Relaxed structures from a DFT study of Zn on Ga's site at the As core of the 30° Shockley partial in GaAs (F-43m)

They can include metastable forms and reference structures, such as a clean host or a free molecule. Learned potentials proposed many of the starting structures, and made any amorphous part.

The defect in the dipole's cell (As288Ga287Zn), relaxed in r2SCAN:
576
Lattice="21.4436 -19.6645 0.9696 20.3312 19.6645 -0.8532 0 0 16.0337" pbc="T T T"
As 12.493 9.407 -0.365
Ga 28.723 10.227 -0.285
As 17.188 6.126 -0.19
As 24.149 6.122 -0.154
Ga 19.507 6.935 -0.155
Ga 26.456 6.937 -0.205
As 19.485 9.392 -0.168
As 26.426 9.388 -0.21
Ga 14.826 10.213 -0.238
Ga 21.801 10.204 -0.161
As 14.855 12.676 -0.208
Ga 24.114 13.477 -0.151
Ga 24.214 3.669 -0.099
As 21.804 12.66 -0.124
Ga 17.185 13.487 -0.136
As 24.137 15.931 -0.074
Ga 22.022 0.397 0.044
As 17.252 15.944 -0.048
Ga 19.583 16.778 -0.022
As 12.945 -0.468 0.116
Ga 15.178 0.388 0.06
Ga 26.862 -2.858 0.236
Ga 12.996 -2.895 0.302
As 31.643 -3.585 0.394
Ga 10.731 -6.291 0.473
Ga 31.624 -6.068 0.493
As 10.762 -3.888 0.481
As 8.393 -7.005 0.597
Ga 6.101 -2.899 0.721
Ga 33.999 -2.809 0.859
As 6.125 -0.429 0.874
Ga 3.896 0.444 0.976
As 41.225 -0.423 1.101
Ga 38.936 0.412 1.163
As 4.22 2.886 1.204
As 34.164 -0.367 1.284
Ga 6.589 3.682 1.26
As 6.639 6.143 1.368
Ga 34.49 3.748 1.507
As 34.528 6.19 1.539
Ga 8.985 6.931 1.551
Ga 11.328 10.253 1.613
As 11.42 2.795 1.661
As 32.191 2.994 1.677
As 13.684 6.123 1.712
Ga 29.909 6.997 1.674
As 29.892 9.435 1.696
As 9.575 -0.625 1.778
Ga 13.732 3.661 1.78
As 27.622 6.134 1.79
Ga 16.009 6.939 1.798
As 15.998 9.399 1.78
As 22.959 9.388 1.84
Ga 18.322 10.21 1.834
Ga 25.269 10.201 1.803
As 25.262 12.652 1.835
As 18.425 2.854 1.902
As 25.381 2.855 1.909
Ga 20.736 3.667 1.916
Ga 27.679 3.678 1.85
As 20.676 6.121 1.857
Ga 22.988 6.934 1.851
As 18.338 12.668 1.871
Ga 20.658 13.486 1.89
As 23.219 -0.42 2.046
As 30.044 -0.409 1.954
Ga 25.519 0.402 2.008
As 20.709 15.943 1.976
Ga 23.026 16.775 1.958
As 16.282 -0.418 2.112
Ga 11.778 0.374 2.054
Ga 18.574 0.404 2.07
As 18.731 -16.789 2.21
Ga 21.044 -15.957 2.175
As 21.044 -3.685 2.189
Ga 16.407 -2.869 2.22
Ga 23.356 -2.872 2.191
As 21.11 -13.502 2.253
Ga 16.5 -12.668 2.314
Ga 23.432 -12.685 2.261
As 16.505 -10.219 2.337
As 23.453 -10.228 2.29
Ga 18.814 -9.405 2.292
Ga 25.779 -9.415 2.332
As 18.791 -6.953 2.274
As 25.77 -6.957 2.306
Ga 21.103 -6.138 2.258
As 14.12 -3.715 2.311
As 28.053 -3.679 2.284
Ga 30.373 -2.822 2.321
Ga 14.16 -6.161 2.357
Ga 28.095 -6.135 2.377
Ga 9.56 -3.007 2.413
Ga 32.17 0.654 2.381
As 30.449 -10.256 2.482
Ga 11.877 -9.438 2.47
As 11.863 -6.998 2.498
As 32.793 -6.934 2.533
Ga 7.235 -6.2 2.616
As 7.252 -3.758 2.671
Ga 35.134 -6.151 2.754
As 35.191 -3.692 2.843
Ga 7.497 0.406 2.753
Ga 37.545 -2.891 2.934
As 2.826 -0.424 2.983
Ga 0.546 0.421 3.041
As 37.791 -0.436 3.15
Ga 35.507 0.367 3.251
As 7.795 2.824 3.258
As 35.617 2.856 3.463
Ga 10.176 3.577 3.59
As 10.163 6.067 3.587
Ga 33.38 6.99 3.564
As 12.493 9.403 3.645
Ga 31.085 3.847 3.692
As 31.051 6.261 3.682
Ga 12.491 6.925 3.691
Ga 28.737 10.225 3.721
As 14.921 2.848 3.834
As 28.842 2.861 3.843
As 17.185 6.122 3.82
Ga 26.463 6.948 3.8
As 19.487 9.392 3.84
As 26.432 9.399 3.797
Ga 14.824 10.216 3.772
Ga 21.804 10.208 3.848
As 14.845 12.682 3.803
As 21.915 2.853 3.93
Ga 17.245 3.664 3.888
Ga 24.217 3.67 3.907
As 24.157 6.124 3.852
Ga 19.506 6.935 3.854
As 21.816 12.667 3.882
Ga 17.177 13.486 3.878
Ga 24.131 13.487 3.856
As 24.183 15.947 3.93
Ga 22.063 0.401 4.042
Ga 28.914 0.38 3.979
As 17.234 15.944 3.973
Ga 19.561 16.774 3.993
As 19.771 -0.419 4.063
As 26.629 -0.422 4.056
Ga 15.054 0.402 4.082
As 22.184 -16.782 4.175
Ga 17.579 -15.963 4.231
Ga 24.516 -15.952 4.183
As 17.581 -3.692 4.218
As 24.533 -3.692 4.219
Ga 19.881 -2.871 4.186
As 12.73 -0.439 4.192
As 17.642 -13.505 4.301
As 24.587 -13.497 4.27
Ga 19.953 -12.683 4.265
Ga 26.922 -12.686 4.331
As 19.969 -10.227 4.294
Ga 22.286 -9.411 4.29
As 15.332 -6.969 4.345
As 22.269 -6.956 4.271
Ga 17.634 -6.143 4.282
Ga 24.589 -6.146 4.295
Ga 12.944 -2.885 4.3
Ga 26.85 -2.866 4.252
As 13.051 -10.24 4.441
As 26.953 -10.224 4.351
Ga 15.353 -9.414 4.355
As 29.299 -6.932 4.408
As 31.66 -3.583 4.399
Ga 29.287 -9.406 4.458
Ga 10.675 -6.14 4.491
Ga 31.63 -6.067 4.499
As 10.639 -3.665 4.505
As 8.386 -6.993 4.605
Ga 6.173 -2.902 4.722
As 6.413 -0.438 4.824
Ga 34.039 -2.846 4.853
Ga 4.092 0.416 4.942
Ga 32.255 0.649 4.864
As 41.151 -0.425 5.134
Ga 38.864 0.415 5.208
As 4.251 2.874 5.202
As 34.379 -0.433 5.28
Ga 6.604 3.674 5.259
As 6.649 6.137 5.365
Ga 34.511 3.753 5.486
As 34.537 6.193 5.549
As 32.228 2.974 5.641
Ga 8.992 6.925 5.553
Ga 11.328 10.253 5.621
As 11.383 2.783 5.705
As 13.674 6.11 5.728
Ga 29.904 7.006 5.712
As 29.891 9.442 5.716
Ga 13.721 3.642 5.807
Ga 27.67 3.684 5.829
As 27.617 6.139 5.799
Ga 16.005 6.931 5.808
As 15.995 9.393 5.786
As 22.959 9.387 5.848
Ga 18.321 10.205 5.841
Ga 25.269 10.198 5.813
As 25.258 12.648 5.849
As 30.243 -0.352 5.949
As 18.436 2.855 5.911
As 25.375 2.855 5.918
Ga 20.745 3.668 5.924
As 20.679 6.122 5.864
Ga 22.991 6.934 5.856
As 18.342 12.664 5.875
Ga 20.662 13.485 5.894
Ga 18.594 0.405 6.038
Ga 25.485 0.401 6.047
As 20.719 15.943 5.974
Ga 23.036 16.781 5.951
As 16.305 -0.423 6.056
As 23.196 -0.423 6.074
As 18.716 -16.786 6.224
Ga 21.033 -15.954 6.188
As 21.044 -3.688 6.205
Ga 16.413 -2.875 6.21
Ga 23.354 -2.874 6.204
As 21.104 -13.499 6.264
Ga 16.507 -12.668 6.321
Ga 23.425 -12.677 6.272
As 23.453 -10.22 6.299
Ga 18.816 -9.405 6.304
Ga 25.781 -9.407 6.343
As 18.792 -6.954 6.29
As 25.778 -6.947 6.314
Ga 14.165 -6.162 6.348
Ga 21.103 -6.141 6.27
As 14.121 -3.712 6.285
As 28.076 -3.658 6.288
Ga 30.402 -2.785 6.319
Ga 11.631 0.38 6.262
As 16.508 -10.22 6.351
Ga 11.879 -9.442 6.445
As 11.867 -7.003 6.441
Ga 28.106 -6.12 6.383
As 30.451 -10.26 6.487
As 32.789 -6.933 6.544
Ga 7.231 -6.211 6.635
Ga 9.529 -3.007 6.63
As 7.228 -3.772 6.718
Ga 35.129 -6.15 6.774
As 35.175 -3.689 6.879
As 2.873 -0.416 6.919
Ga 37.525 -2.879 6.956
Ga 0.584 0.422 6.996
Ga 7.355 0.434 6.952
As 37.705 -0.419 7.206
As 9.521 -0.614 7.257
Ga 35.409 0.443 7.34
As 7.762 2.854 7.288
As 35.6 2.901 7.484
Ga 10.159 3.597 7.634
As 10.155 6.081 7.6
Ga 33.373 6.997 7.571
Ga 31.086 3.729 7.678
As 31.071 6.181 7.681
Ga 12.488 6.93 7.704
As 12.493 9.406 7.652
Ga 28.724 10.227 7.732
As 14.946 2.849 7.846
As 28.814 2.885 7.841
As 17.193 6.131 7.829
Ga 26.457 6.938 7.812
As 19.487 9.394 7.849
As 26.427 9.389 7.807
Ga 14.827 10.213 7.779
As 14.855 12.675 7.808
Ga 29.001 0.44 7.914
As 21.912 2.851 7.943
Ga 17.256 3.677 7.895
Ga 24.216 3.67 7.918
As 24.15 6.123 7.863
Ga 19.512 6.939 7.862
Ga 21.803 10.207 7.856
As 21.806 12.663 7.892
Ga 17.186 13.486 7.881
Ga 24.117 13.479 7.866
As 24.141 15.934 7.942
As 26.701 -0.409 8.034
As 17.252 15.944 7.969
Ga 19.583 16.777 7.995
As 12.97 -0.456 8.146
As 19.729 -0.416 8.078
Ga 15.216 0.408 8.066
Ga 22.027 0.398 8.06
As 22.194 -16.782 8.173
Ga 17.579 -15.958 8.248
Ga 24.526 -15.955 8.182
As 17.564 -3.687 8.228
As 24.543 -3.684 8.226
Ga 19.867 -2.868 8.194
As 17.641 -13.501 8.314
As 24.591 -13.499 8.269
Ga 19.953 -12.681 8.277
Ga 26.927 -12.696 8.334
As 19.972 -10.226 8.304
Ga 22.289 -9.409 8.301
As 22.275 -6.953 8.28
Ga 17.622 -6.14 8.291
Ga 24.596 -6.14 8.303
Ga 12.994 -2.916 8.306
Ga 26.863 -2.858 8.254
As 26.954 -10.23 8.357
Ga 15.341 -9.412 8.363
As 15.316 -6.963 8.353
As 29.295 -6.934 8.415
As 31.643 -3.585 8.411
As 13.03 -10.219 8.452
Ga 29.286 -9.408 8.463
Ga 10.734 -6.299 8.492
Ga 31.624 -6.068 8.509
As 10.76 -3.892 8.502
As 8.395 -7.005 8.615
Ga 6.106 -2.898 8.741
Ga 33.998 -2.809 8.876
As 6.149 -0.424 8.886
Ga 3.91 0.443 8.988
As 41.225 -0.423 9.119
Ga 38.936 0.412 9.181
As 4.224 2.887 9.221
As 34.163 -0.367 9.301
Ga 6.592 3.685 9.29
As 6.64 6.145 9.384
Ga 34.489 3.749 9.524
As 34.528 6.19 9.557
Ga 8.986 6.937 9.567
Ga 11.329 10.255 9.63
As 11.425 2.802 9.699
As 32.191 2.994 9.694
As 13.686 6.128 9.733
Ga 29.909 6.999 9.691
As 29.893 9.437 9.713
As 9.598 -0.616 9.784
Ga 13.739 3.667 9.813
As 27.622 6.135 9.808
Ga 16.012 6.942 9.818
As 15.999 9.401 9.797
Ga 25.271 10.204 9.821
As 18.43 2.856 9.925
As 25.382 2.856 9.927
Ga 20.74 3.669 9.934
Ga 27.679 3.679 9.868
As 20.678 6.123 9.875
Ga 22.989 6.936 9.868
As 22.961 9.39 9.857
Ga 18.323 10.211 9.851
As 18.339 12.67 9.888
As 25.265 12.655 9.852
Ga 20.659 13.487 9.907
As 30.044 -0.409 9.971
Ga 25.519 0.402 10.026
As 20.711 15.944 9.993
Ga 23.029 16.776 9.975
As 16.285 -0.414 10.125
As 23.219 -0.42 10.065
Ga 11.799 0.383 10.102
Ga 18.576 0.406 10.081
As 18.731 -16.789 10.228
Ga 21.044 -15.957 10.192
As 21.045 -3.685 10.208
Ga 16.408 -2.867 10.231
Ga 23.356 -2.871 10.209
As 21.11 -13.502 10.271
Ga 16.5 -12.668 10.332
Ga 23.431 -12.684 10.279
As 23.453 -10.227 10.308
Ga 18.814 -9.404 10.31
Ga 25.779 -9.415 10.35
As 18.792 -6.952 10.293
As 25.77 -6.957 10.323
Ga 21.103 -6.138 10.275
As 14.119 -3.708 10.324
As 28.053 -3.678 10.301
Ga 30.373 -2.822 10.337
As 16.505 -10.219 10.356
Ga 14.159 -6.156 10.368
Ga 28.095 -6.135 10.394
Ga 9.566 -3.001 10.439
Ga 32.169 0.654 10.398
As 30.449 -10.252 10.494
Ga 11.877 -9.433 10.489
As 11.862 -6.992 10.521
As 32.793 -6.932 10.549
Ga 7.237 -6.196 10.635
As 7.256 -3.753 10.69
Ga 35.134 -6.15 10.77
Ga 7.51 0.419 10.773
As 35.191 -3.691 10.859
Ga 37.545 -2.89 10.951
As 2.836 -0.424 10.996
Ga 0.553 0.421 11.055
As 37.79 -0.436 11.166
Ga 35.506 0.367 11.267
As 7.811 2.835 11.277
As 35.617 2.856 11.48
Ga 10.197 3.601 11.644
As 10.161 6.085 11.596
Ga 33.38 6.993 11.581
Ga 31.084 3.848 11.709
As 31.051 6.262 11.699
Ga 12.491 6.934 11.712
As 12.495 9.41 11.661
Ga 28.738 10.231 11.738
As 17.186 6.124 11.839
Ga 26.464 6.95 11.817
As 26.433 9.401 11.814
Ga 14.825 10.22 11.789
As 14.847 12.685 11.82
As 14.919 2.849 11.86
As 21.915 2.853 11.949
As 28.842 2.861 11.86
Ga 17.239 3.666 11.907
Ga 24.217 3.67 11.925
As 24.158 6.125 11.869
Ga 19.506 6.936 11.871
As 19.488 9.393 11.857
Ga 21.805 10.209 11.865
As 21.817 12.668 11.899
Ga 17.178 13.488 11.894
Ga 24.131 13.489 11.874
As 24.184 15.948 11.947
Ga 28.914 0.38 11.996
As 17.235 15.946 11.99
Ga 19.563 16.775 12.009
As 19.764 -0.417 12.081
As 26.628 -0.422 12.074
Ga 15.033 0.393 12.088
Ga 22.057 0.401 12.059
As 22.186 -16.782 12.191
Ga 17.579 -15.963 12.248
Ga 24.518 -15.953 12.201
As 17.575 -3.688 12.236
As 24.532 -3.691 12.237
Ga 19.876 -2.869 12.202
As 12.73 -0.415 12.223
As 17.642 -13.504 12.319
As 24.589 -13.497 12.286
Ga 19.953 -12.683 12.283
As 19.969 -10.226 12.311
Ga 22.286 -9.41 12.308
As 22.268 -6.955 12.289
Ga 17.631 -6.138 12.298
Ga 24.589 -6.145 12.312
Ga 26.85 -2.867 12.27
Ga 12.946 -2.845 12.305
Ga 26.924 -12.687 12.35
As 26.954 -10.224 12.368
Ga 15.351 -9.408 12.371
As 15.328 -6.962 12.361
As 29.3 -6.931 12.424
As 31.66 -3.583 12.415
As 13.051 -10.237 12.459
Ga 29.288 -9.406 12.475
Ga 10.673 -6.116 12.512
Ga 31.63 -6.066 12.516
As 10.641 -3.64 12.538
As 8.388 -6.987 12.624
Ga 6.175 -2.899 12.743
As 6.421 -0.437 12.842
Ga 34.039 -2.846 12.87
Ga 32.254 0.649 12.882
Ga 4.1 0.416 12.958
As 41.154 -0.424 13.147
Ga 38.866 0.415 13.223
As 4.252 2.874 13.218
As 34.379 -0.432 13.297
Ga 6.607 3.668 13.281
As 6.652 6.134 13.382
Ga 34.511 3.754 13.503
As 34.537 6.194 13.565
Ga 8.993 6.93 13.57
Ga 11.328 10.256 13.638
As 11.368 2.767 13.697
As 32.228 2.975 13.658
As 13.677 6.115 13.743
Ga 29.903 7.008 13.729
As 29.891 9.444 13.733
Ga 13.675 3.644 13.814
Ga 27.67 3.684 13.846
As 27.617 6.14 13.816
Ga 16.002 6.935 13.825
As 15.997 9.396 13.803
Ga 25.267 10.197 13.83
As 18.431 2.854 13.928
As 25.374 2.855 13.936
Ga 20.74 3.667 13.941
As 20.677 6.121 13.882
Ga 22.989 6.933 13.873
As 22.958 9.386 13.865
Ga 18.322 10.207 13.858
As 25.256 12.646 13.866
As 18.342 12.666 13.892
Ga 20.662 13.486 13.91
As 30.243 -0.352 13.966
As 20.719 15.944 13.99
Ga 23.036 16.781 13.968
As 16.289 -0.418 14.076
As 23.193 -0.423 14.091
Ga 18.578 0.402 14.057
Ga 25.482 0.401 14.064
As 18.717 -16.786 14.24
Ga 21.034 -15.955 14.204
As 21.04 -3.686 14.222
Ga 16.4 -2.867 14.226
Ga 23.351 -2.874 14.221
As 21.105 -13.499 14.28
Ga 16.506 -12.665 14.338
Ga 23.427 -12.677 14.289
As 23.454 -10.22 14.315
Ga 18.815 -9.403 14.321
As 18.789 -6.951 14.306
As 25.778 -6.948 14.331
Ga 21.1 -6.139 14.287
As 14.109 -3.7 14.3
As 28.076 -3.659 14.305
Ga 30.402 -2.785 14.336
Zn 11.616 0.388 14.276
As 16.506 -10.216 14.368
Ga 25.782 -9.407 14.36
Ga 14.16 -6.147 14.363
Ga 28.107 -6.121 14.4
As 30.451 -10.256 14.503
Ga 11.877 -9.435 14.461
As 11.865 -6.996 14.457
As 32.79 -6.931 14.561
Ga 7.228 -6.209 14.652
As 7.227 -3.774 14.736
Ga 9.514 -2.961 14.668
Ga 35.129 -6.148 14.791
As 35.175 -3.688 14.895
As 2.873 -0.416 14.934
Ga 37.525 -2.879 14.972
Ga 0.585 0.421 15.01
Ga 7.363 0.405 14.987
As 37.707 -0.418 15.222
As 9.533 -0.586 15.3
As 7.759 2.84 15.305
Ga 35.41 0.443 15.356
As 35.6 2.901 15.5
Ga 10.159 3.599 15.606
As 10.151 6.084 15.618
Ga 33.373 6.997 15.587
Ga 31.086 3.73 15.695
As 31.071 6.182 15.697
Ga 12.484 6.931 15.715
As 14.928 2.837 15.848
Ga 29 0.44 15.93
As 28.814 2.885 15.857
Ga 17.236 3.669 15.907
As 26.7 -0.41 16.049
As 21.91 2.85 15.959
As 19.721 -0.416 16.096
As 22.194 -16.783 16.189
Ga 24.526 -15.956 16.197
As 17.558 -3.684 16.244
As 24.543 -3.684 16.242
Ga 19.862 -2.867 16.211
Ga 17.579 -15.958 16.264
As 17.641 -13.501 16.33
As 24.592 -13.5 16.285
Ga 19.953 -12.681 16.293
Ga 26.929 -12.697 16.349
As 19.972 -10.225 16.32
Ga 22.289 -9.408 16.317
As 22.274 -6.953 16.296
Ga 17.619 -6.136 16.308
Ga 24.595 -6.14 16.319
As 26.955 -10.231 16.374
Ga 15.339 -9.407 16.379
As 15.312 -6.957 16.369
As 29.296 -6.935 16.434
As 13.029 -10.218 16.466
Ga 29.287 -9.41 16.481
